Relaxed point defects in CdPbAl3As5 (P1)

Each is one defect in a periodic cell, named by the atoms that it adds and removes. Nearby atoms may have rearranged, and its site needn't be the most stable one. Unless it was free, the lattice is the bulk crystal's, which may come from another functional.

One Cd vacancy (Al18As30Cd5Pb6, net moment 0.9 μB), relaxed in r2SCAN+rVV10:
59
Lattice="2.3659 -4.0613 -9.9049 -7.2224 -6.0736 -14.8584 4.7187 3.9675 -24.7449" pbc="T T T"
Cd 2.231 -4.157 -44.553
Al -1.266 -4.702 -42.559
As 1.03 -3.887 -42.24
Pb -1.32 -5.832 -38.806
Al 1.16 -2.677 -37.757
As 3.433 -1.849 -37.296
As -2.572 -5.663 -36.403
Al -2.479 -3.304 -35.743
As -0.157 -2.522 -35.678
Pb 1.146 -3.896 -33.761
As -3.483 -3.014 -33.456
Al 3.609 -0.706 -32.77
As -2.511 -6.884 -32.348
As 5.863 0.185 -32.319
Al -2.453 -4.512 -31.744
As -0.191 -3.621 -31.433
Al -0.107 -1.254 -30.785
As 2.245 -0.484 -30.729
Cd 2.311 1.941 -29.683
As -3.534 -4.403 -29.547
Pb 3.539 -1.874 -28.812
As -1.068 -1.018 -28.5
Al -2.381 -5.692 -27.778
As -0.108 -4.851 -27.386
Al -0.034 -2.478 -26.776
As 2.234 -1.561 -26.475
As -3.755 -5.54 -25.752
Al 2.383 0.825 -25.849
As 4.628 1.876 -25.678
Cd -3.655 -3.11 -24.752
As -1.114 -2.425 -24.577
Pb -2.429 -7.005 -23.892
As 1.374 0.972 -23.558
Al 0.045 -3.698 -22.816
As 2.321 -2.88 -22.435
Al 2.392 -0.499 -21.818
As -3.737 -6.6 -21.554
Al -3.679 -4.252 -20.864
As -1.342 -3.496 -20.8
Cd -1.26 -1.066 -19.792
As 1.286 -0.403 -19.628
Pb -0.069 -4.886 -18.866
As -4.652 -4.024 -18.578
Al 2.45 -1.66 -17.859
Al -3.706 -5.502 -16.792
As -1.42 -4.604 -16.535
Al -1.274 -2.233 -15.911
As 1.07 -1.493 -15.834
Cd 1.156 0.954 -14.855
As -5.004 -5.529 -14.686
Pb 2.335 -2.856 -13.848
As -2.216 -2.014 -13.626
Al -1.125 -3.451 -11.912
As 1.178 -2.757 -11.402
Al 1.145 -0.319 -10.984
As -2.3 -3.399 -9.75
As 0.159 0.031 -8.709
Al 1.231 -1.389 -6.997
As 0.135 -1.376 -4.793
